Relaxed surfaces of BaCa11N6 (P-3m1)

Miller indices refer to the conventional cell with roughly a = 7.2 Å, c = 19.6 Å. A slab's termination, or an adsorbate's site, needn't be the most stable one. Unless it was free, the lattice is the bulk crystal's, which may come from another functional.

A (0001) slab (2 Ba, 22 Ca and 12 N atoms), relaxed in r2SCAN+rVV10:
36
Lattice="7.2208 0 0 -3.6104 6.2534 0 0 0 31.7715" pbc="T T F"
Ba 0 4.169 7.881
Ca 1.796 1.037 8.37
Ca 5.425 1.037 8.37
Ca 3.61 4.18 8.37
N 0 2.065 9.509
N 3.61 2.084 9.514
N -1.822 5.221 9.509
N 1.822 5.221 9.509
Ca -1.78 3.141 10.81
Ca 1.78 3.141 10.81
Ca 0 6.225 10.81
Ca 0 0 10.853
Ca 0 2.086 14.648
Ca 3.61 2.084 14.645
Ca -1.804 5.211 14.648
Ca 1.804 5.211 14.648
N 0 0 15.886
N 3.61 0 15.886
N -1.805 3.127 15.886
N 1.805 3.127 15.886
Ca 1.806 1.043 17.124
Ca 5.415 1.043 17.124
Ca 0 4.169 17.126
Ca 3.61 4.168 17.124
Ca 0 0 20.919
Ca 3.61 0.029 20.962
Ca 1.83 3.112 20.962
Ca 5.391 3.112 20.962
N 1.789 1.033 22.262
N 5.432 1.033 22.262
N 0 4.169 22.258
N 3.61 4.188 22.262
Ca 0 2.074 23.401
Ca -1.815 5.217 23.401
Ca 1.815 5.217 23.401
Ba 3.61 2.084 23.89

A (0001) slab with Ca8N4 beyond the crystal's formula (2 Ba, 30 Ca and 16 N atoms), relaxed in r2SCAN+rVV10:
48
Lattice="7.2208 0 0 -3.6104 6.2534 0 0 0 37.8605" pbc="T T F"
Ca 0 2.085 7.994
Ca 3.61 2.084 7.992
Ca -1.805 5.211 7.994
Ca 1.805 5.211 7.994
N 0 0 9.153
N 3.61 0 9.153
N -1.805 3.127 9.153
N 1.805 3.127 9.153
Ca 1.807 1.043 10.477
Ca 5.414 1.043 10.477
Ca 0 4.169 10.481
Ca 3.61 4.167 10.477
Ca 0 0 14.216
Ca 3.61 0.014 14.279
Ca 1.817 3.12 14.279
Ca 5.404 3.12 14.279
N 1.773 1.024 15.512
N 5.448 1.024 15.512
N 3.61 4.206 15.512
N 0 4.169 15.575
Ca 0 2.053 16.733
Ca -1.832 5.227 16.733
Ca 1.832 5.227 16.733
Ba 3.61 2.084 17.123
Ba 0 4.169 20.737
Ca 1.778 1.027 21.128
Ca 5.443 1.027 21.128
Ca 3.61 4.2 21.128
N 0 2.047 22.348
N 3.61 2.084 22.285
N -1.837 5.23 22.348
N 1.837 5.23 22.348
Ca 0 0 23.644
Ca -1.793 3.134 23.582
Ca 1.793 3.134 23.582
Ca 0 6.24 23.582
Ca 0 2.086 27.383
Ca 3.61 2.084 27.379
Ca -1.803 5.21 27.383
Ca 1.803 5.21 27.383
N 0 0 28.707
N 3.61 0 28.708
N -1.805 3.127 28.708
N 1.805 3.127 28.708
Ca 1.805 1.042 29.867
Ca 5.416 1.042 29.867
Ca 0 4.169 29.869
Ca 3.61 4.169 29.867

A (0001) slab with BaCa3N2 beyond the crystal's formula (4 Ba, 36 Ca and 20 N atoms), relaxed in r2SCAN+rVV10:
60
Lattice="7.2208 0 0 -3.6104 6.2534 0 0 0 44.7992" pbc="T T F"
Ca 0 0 7.969
Ca 3.61 0.013 8.049
Ca 1.817 3.12 8.049
Ca 5.404 3.12 8.049
N 1.767 1.02 9.191
N 5.454 1.02 9.191
N 0 4.169 9.242
N 3.61 4.213 9.191
Ca 0 2.053 10.497
Ca -1.832 5.227 10.497
Ca 1.832 5.227 10.497
Ba 3.61 2.084 10.904
Ba 0 4.169 14.415
Ca 1.776 1.025 14.802
Ca 5.445 1.025 14.802
Ca 3.61 4.203 14.802
N 0 2.043 16.04
N 3.61 2.084 15.967
N -1.841 5.232 16.04
N 1.841 5.232 16.04
Ca 0 0 17.324
Ca -1.794 3.133 17.254
Ca 1.794 3.133 17.254
Ca 0 6.241 17.254
Ca 0 2.087 21.161
Ca 3.61 2.084 21.156
Ca -1.803 5.21 21.161
Ca 1.803 5.21 21.161
N 0 0 22.4
N 3.61 0 22.4
N -1.805 3.127 22.4
N 1.805 3.127 22.4
Ca 1.807 1.043 23.638
Ca 5.414 1.043 23.638
Ca 0 4.169 23.644
Ca 3.61 4.167 23.638
Ca 0 0 27.476
Ca 3.61 0.012 27.545
Ca 1.816 3.121 27.545
Ca 5.405 3.121 27.545
N 1.769 1.021 28.759
N 5.452 1.021 28.759
N 0 4.169 28.833
N 3.61 4.211 28.759
Ca 0 2.05 29.997
Ca -1.835 5.228 29.997
Ca 1.835 5.228 29.997
Ba 3.61 2.084 30.384
Ba 0 4.169 33.895
Ca 1.778 1.027 34.302
Ca 5.443 1.027 34.302
Ca 3.61 4.2 34.302
N 0 2.04 35.608
N 3.61 2.084 35.557
N -1.843 5.233 35.608
N 1.843 5.233 35.608
Ca -1.794 3.133 36.75
Ca 1.794 3.133 36.75
Ca 0 6.24 36.75
Ca 0 0 36.83
